Relaxed crystal structures

Ag2CdGeSe4 (I-42m), relaxed in HSE06+D3:
{"group": "I-42m", "cell": {"a": 5.798, "c": 12.073}, "sites": [["Ag", "4d", 0, 0.5, 0.25], ["Cd", "2a", 0, 0, 0], ["Ge", "2b", 0, 0, 0.5], ["Se", "8i", 0.2287, 0.2287, 0.3818]]}

Ag2MgGeTe4 (I-42m), relaxed in HSE06+D3:
{"group": "I-42m", "cell": {"a": 6.229, "c": 12.507}, "sites": [["Ag", "4d", 0, 0.5, 0.25], ["Mg", "2a", 0, 0, 0], ["Ge", "2b", 0, 0, 0.5], ["Te", "8i", 0.2359, 0.2359, 0.3781]]}

Li2SrGeSe4 (I-42m), relaxed in HSE06+D3:
{"group": "I-42m", "cell": {"a": 6.787, "c": 7.871}, "sites": [["Li", "4d", 0, 0.5, 0.25], ["Sr", "2a", 0, 0, 0], ["Ge", "2b", 0, 0, 0.5], ["Se", "8i", 0.2005, 0.2005, 0.3318]]}

Li2CaGeSe4 (I-42m), relaxed in HSE06+D3:
{"group": "I-42m", "cell": {"a": 6.733, "c": 7.596}, "sites": [["Li", "4d", 0, 0.5, 0.25], ["Ca", "2a", 0, 0, 0], ["Ge", "2b", 0, 0, 0.5], ["Se", "8i", 0.2026, 0.2026, 0.3273]]}

Li2PbGeO4 (I-42m), relaxed in HSE06+D3:
{"group": "I-42m", "cell": {"a": 5.207, "c": 6.877}, "sites": [["Li", "4d", 0, 0.5, 0.25], ["Pb", "2a", 0, 0, 0], ["Ge", "2b", 0, 0, 0.5], ["O", "8i", 0.1928, 0.1928, 0.3494]]}

MgIn2GeN4 (I-42m), relaxed in HSE06+D3:
{"group": "I-42m", "cell": {"a": 4.792, "c": 9.18}, "sites": [["Mg", "2a", 0, 0, 0], ["In", "4d", 0, 0.5, 0.25], ["Ge", "2b", 0, 0, 0.5], ["N", "8i", 0.2299, 0.2299, 0.3888]]}

Li2BaGeO4 (I-42m), relaxed in HSE06+D3:
{"group": "I-42m", "cell": {"a": 5.323, "c": 7.045}, "sites": [["Li", "4d", 0, 0.5, 0.25], ["Ba", "2a", 0, 0, 0], ["Ge", "2b", 0, 0, 0.5], ["O", "8i", 0.1873, 0.1873, 0.3507]]}

Li2CaGeO4 (I-42m), relaxed in HSE06+D3:
{"group": "I-42m", "cell": {"a": 5.078, "c": 6.441}, "sites": [["Li", "4d", 0, 0.5, 0.25], ["Ca", "2a", 0, 0, 0], ["Ge", "2b", 0, 0, 0.5], ["O", "8i", 0.2025, 0.2025, 0.3484]]}

ZnAl2GeN4 (I-42m), relaxed in HSE06+D3:
{"group": "I-42m", "cell": {"a": 4.428, "c": 8.65}, "sites": [["Zn", "2a", 0, 0, 0], ["Al", "4d", 0, 0.5, 0.25], ["Ge", "2b", 0, 0, 0.5], ["N", "8i", 0.2333, 0.2333, 0.3694]]}
